Relaxed surfaces of CTi2Au2 (P-3m1)

Miller indices refer to the conventional cell with roughly a = 3.1 Å, c = 8.9 Å. A slab's termination, or an adsorbate's site, needn't be the most stable one. Unless it was free, the lattice is the bulk crystal's, which may come from another functional.

A (0001) slab with F added as an adsorbate (Au8C4FTi8), relaxed in RPBE with the first 12 atoms held:
21
Lattice="6.2126 0 0 -3.1063 5.3803 0 0 0 21.4091" pbc="T T F"
Au 0 1.793 6.152
Au 3.106 1.793 6.152
Au -1.553 4.484 6.152
Au 1.553 4.484 6.152
Ti 1.553 0.897 8.311
Ti 4.659 0.897 8.311
Ti 0 3.587 8.311
Ti 3.106 3.587 8.311
C 0 0 9.455
C 3.106 0 9.455
C -1.553 2.69 9.455
C 1.553 2.69 9.455
Ti 0 1.793 10.638
Ti 3.107 1.792 10.594
Ti -1.552 4.484 10.594
Ti 1.552 4.484 10.594
Au 1.569 0.888 12.727
Au 4.642 0.887 12.728
Au 0 3.605 12.727
Au 3.106 3.587 12.713
F 3.109 0.002 14.462

A (0001) slab with F added as an adsorbate (Au8C4FTi8), relaxed in RPBE with the first 12 atoms held:
21
Lattice="6.2126 0 0 -3.1063 5.3803 0 0 0 21.4091" pbc="T T F"
Au 0 1.793 6.152
Au 3.106 1.793 6.152
Au -1.553 4.484 6.152
Au 1.553 4.484 6.152
Ti 1.553 0.897 8.311
Ti 4.659 0.897 8.311
Ti 0 3.587 8.311
Ti 3.106 3.587 8.311
C 0 0 9.455
C 3.106 0 9.455
C -1.553 2.69 9.455
C 1.553 2.69 9.455
Ti 0 1.793 10.583
Ti 3.106 1.775 10.61
Ti -1.537 4.493 10.61
Ti 1.537 4.493 10.61
Au 1.519 0.916 12.73
Au 4.693 0.916 12.73
Au 0 3.548 12.73
Au 3.106 3.587 12.711
F 0 1.793 14.509

A (0001) slab with F added as an adsorbate (Au8C4FTi8), relaxed in RPBE with the first 12 atoms held:
21
Lattice="6.2126 0 0 -3.1063 5.3803 0 0 0 21.4091" pbc="T T F"
Au 0 1.793 6.152
Au 3.106 1.793 6.152
Au -1.553 4.484 6.152
Au 1.553 4.484 6.152
Ti 1.553 0.897 8.311
Ti 4.659 0.897 8.311
Ti 0 3.587 8.311
Ti 3.106 3.587 8.311
C 0 0 9.455
C 3.106 0 9.455
C -1.553 2.69 9.455
C 1.553 2.69 9.455
Ti 0.022 1.781 10.607
Ti 3.084 1.781 10.607
Ti -1.553 4.509 10.607
Ti 1.553 4.484 10.594
Au 4.659 0.904 12.718
Au -0.007 3.583 12.718
Au 3.113 3.583 12.718
Au 1.553 0.897 12.755
F 1.553 0.897 14.842
